Relaxed structures: Immm Ti3B4(001) on Fm-3m La(111)

6 cells of Ti3B4(001) on 5 of La(111), with [010] along [1-21]; the film is strained by +2.1% and −1.1% in the plane and +0.3% along its normal. The learned potential PET-MAD placed the film on the substrate, for up to three pairs of terminations. DFT then relaxed up to 6 Å on each side of the interface, with the rest of the substrate held and the rest of the film rigid, and the same atoms of each slab alone.

The interface (48 B, 20 La and 36 Ti atoms), relaxed in r2SCAN+rVV10:
104
Lattice="0 6.4357 0 -9.2891 -3.2178 0 0 0 38.4" pbc="T T F"
La -7.428 -0.01 7.679
La -3.712 -0.01 7.679
La -9.286 3.208 7.679
La -5.57 3.208 7.679
La -1.854 3.208 7.679
La -7.425 -2.156 10.474
La -9.283 1.062 10.474
La -5.567 1.062 10.474
La -1.851 1.062 10.474
La -3.709 4.28 10.474
La -2.01 3.282 13.424
La -5.619 3.359 13.426
La -9.157 -3.171 13.58
La -7.66 -0.055 13.684
La -3.74 -0.002 13.651
La -3.699 4.568 16.459
La -6.954 -1.759 16.58
La -5.787 1.535 16.63
La -1.495 1.523 16.621
La -0.405 4.707 16.579
Ti -8.342 -0.132 19.029
Ti -8.345 3.086 19.032
Ti -5.244 -0.148 19.069
Ti -2.164 -0.147 19.06
Ti -5.237 3.097 19.082
Ti -2.169 3.099 19.076
B -6.804 -1.738 19.784
B -6.782 1.477 19.79
B -3.702 1.472 19.828
B -0.621 1.479 19.785
B -3.702 4.694 19.81
B -0.598 4.697 19.778
B -8.353 -1.74 20.671
B -5.254 -1.74 20.694
B -8.339 1.477 20.672
B -5.249 1.473 20.7
B -2.153 1.474 20.696
B -2.147 4.697 20.691
Ti -6.798 -0.13 21.556
Ti -3.701 -0.133 21.565
Ti -0.603 -0.13 21.554
Ti -6.798 3.084 21.557
Ti -3.701 3.086 21.568
Ti -0.604 3.085 21.555
B -8.348 -1.74 22.447
B -8.343 1.478 22.447
B -5.252 -1.741 22.457
B -5.251 1.476 22.461
B -2.151 1.476 22.459
B -2.148 4.695 22.455
B -6.799 -1.741 23.373
B -6.797 1.476 23.378
B -3.7 1.476 23.382
B -0.604 1.477 23.376
B -3.7 4.695 23.376
B -0.602 4.694 23.373
Ti -8.345 -0.132 24.105
Ti -5.249 -0.132 24.105
Ti -2.152 -0.132 24.105
Ti -8.345 3.086 24.105
Ti -5.249 3.086 24.105
Ti -2.152 3.086 24.105
Ti -6.797 -1.741 25.872
Ti -6.797 1.477 25.872
Ti -3.701 1.477 25.872
Ti -0.604 1.477 25.872
Ti -3.701 4.695 25.872
Ti -0.604 4.695 25.872
B -8.347 -0.132 26.604
B -5.25 -0.132 26.604
B -2.154 -0.132 26.604
B -8.347 3.086 26.604
B -5.25 3.086 26.604
B -2.154 3.086 26.604
B -6.799 -0.132 27.517
B -3.702 -0.132 27.517
B -0.606 -0.132 27.517
B -6.799 3.086 27.517
B -3.702 3.086 27.517
B -0.606 3.086 27.517
Ti -8.347 -1.741 28.413
Ti -5.251 -1.741 28.413
Ti -8.347 1.477 28.413
Ti -5.251 1.477 28.413
Ti -2.154 1.477 28.413
Ti -2.154 4.695 28.413
B -6.8 -0.132 29.284
B -3.703 -0.132 29.284
B -0.607 -0.132 29.284
B -6.8 3.086 29.284
B -3.703 3.086 29.284
B -0.607 3.086 29.284
B -8.348 -0.132 30.217
B -5.251 -0.132 30.217
B -2.155 -0.132 30.217
B -8.348 3.086 30.217
B -5.251 3.086 30.217
B -2.155 3.086 30.217
Ti -6.799 -1.739 30.884
Ti -6.799 1.479 30.884
Ti -3.703 1.479 30.884
Ti -0.607 1.479 30.884
Ti -3.703 4.697 30.884
Ti -0.607 4.697 30.884

The slab of Fm-3m La(111) alone (20 La atoms), relaxed in r2SCAN+rVV10:
20
Lattice="0 6.4357 0 -9.2891 -3.2178 0 0 0 22.4" pbc="T T F"
La -7.428 -0.01 6.889
La -3.712 -0.01 6.889
La -9.286 3.208 6.889
La -5.57 3.208 6.889
La -1.854 3.208 6.889
La -7.425 -2.156 9.684
La -9.283 1.062 9.684
La -5.567 1.062 9.684
La -1.851 1.062 9.684
La -3.709 4.28 9.684
La -9.242 -1.468 12.746
La -5.527 -1.462 12.719
La -7.418 1.748 12.746
La -1.831 4.981 12.713
La -3.677 1.743 12.752
La -7.458 -0.182 15.561
La -3.748 -0.196 15.557
La -5.621 3.052 15.586
La -1.893 3.091 15.563
La -0.069 6.251 15.555

The strained slab of Immm Ti3B4(001) alone (48 B and 36 Ti atoms), relaxed in r2SCAN+rVV10:
84
Lattice="0 6.4357 0 -9.2891 -3.2178 0 0 0 25.6" pbc="T T F"
Ti -8.333 -0.128 6.917
Ti -5.237 -0.128 6.917
Ti -2.14 -0.128 6.917
Ti -8.333 3.09 6.917
Ti -5.237 3.09 6.917
Ti -2.14 3.09 6.917
B -6.785 -1.737 7.604
B -6.785 1.481 7.604
B -3.688 1.481 7.604
B -0.592 1.481 7.604
B -3.688 4.699 7.604
B -0.592 4.699 7.604
B -8.333 -1.737 8.508
B -5.237 -1.737 8.508
B -8.333 1.481 8.508
B -5.237 1.481 8.508
B -2.14 1.481 8.508
B -2.14 4.699 8.508
Ti -6.785 -0.128 9.383
Ti -3.689 -0.128 9.383
Ti -0.592 -0.128 9.383
Ti -6.785 3.09 9.383
Ti -3.688 3.09 9.383
Ti -0.592 3.09 9.383
B -8.333 -1.737 10.276
B -5.237 -1.737 10.276
B -8.333 1.481 10.276
B -5.237 1.481 10.276
B -2.14 1.481 10.276
B -2.14 4.699 10.276
B -6.785 -1.737 11.199
B -6.785 1.481 11.199
B -3.688 1.481 11.199
B -0.592 1.481 11.199
B -3.688 4.699 11.199
B -0.592 4.699 11.199
Ti -8.333 -0.128 11.917
Ti -5.237 -0.128 11.917
Ti -2.14 -0.128 11.917
Ti -8.333 3.09 11.917
Ti -5.237 3.09 11.917
Ti -2.14 3.09 11.917
Ti -6.785 -1.737 13.685
Ti -6.785 1.481 13.685
Ti -3.689 1.481 13.685
Ti -0.592 1.481 13.685
Ti -3.689 4.699 13.685
Ti -0.592 4.699 13.685
B -8.335 -0.128 14.416
B -5.238 -0.128 14.416
B -2.142 -0.128 14.416
B -8.335 3.09 14.416
B -5.238 3.09 14.416
B -2.142 3.09 14.416
B -6.787 -0.128 15.329
B -3.69 -0.128 15.329
B -0.594 -0.128 15.329
B -6.787 3.09 15.329
B -3.69 3.09 15.329
B -0.594 3.09 15.329
Ti -8.335 -1.737 16.225
Ti -5.239 -1.737 16.225
Ti -8.335 1.481 16.225
Ti -5.239 1.481 16.225
Ti -2.142 1.481 16.225
Ti -2.142 4.699 16.225
B -6.788 -0.128 17.096
B -3.691 -0.128 17.096
B -0.595 -0.128 17.096
B -6.788 3.09 17.096
B -3.691 3.09 17.096
B -0.595 3.09 17.096
B -8.336 -0.128 18.029
B -5.239 -0.128 18.029
B -2.143 -0.128 18.029
B -8.336 3.09 18.029
B -5.239 3.09 18.029
B -2.143 3.09 18.029
Ti -6.787 -1.735 18.697
Ti -6.787 1.483 18.697
Ti -3.691 1.483 18.697
Ti -0.595 1.483 18.697
Ti -3.691 4.701 18.697
Ti -0.595 4.701 18.697
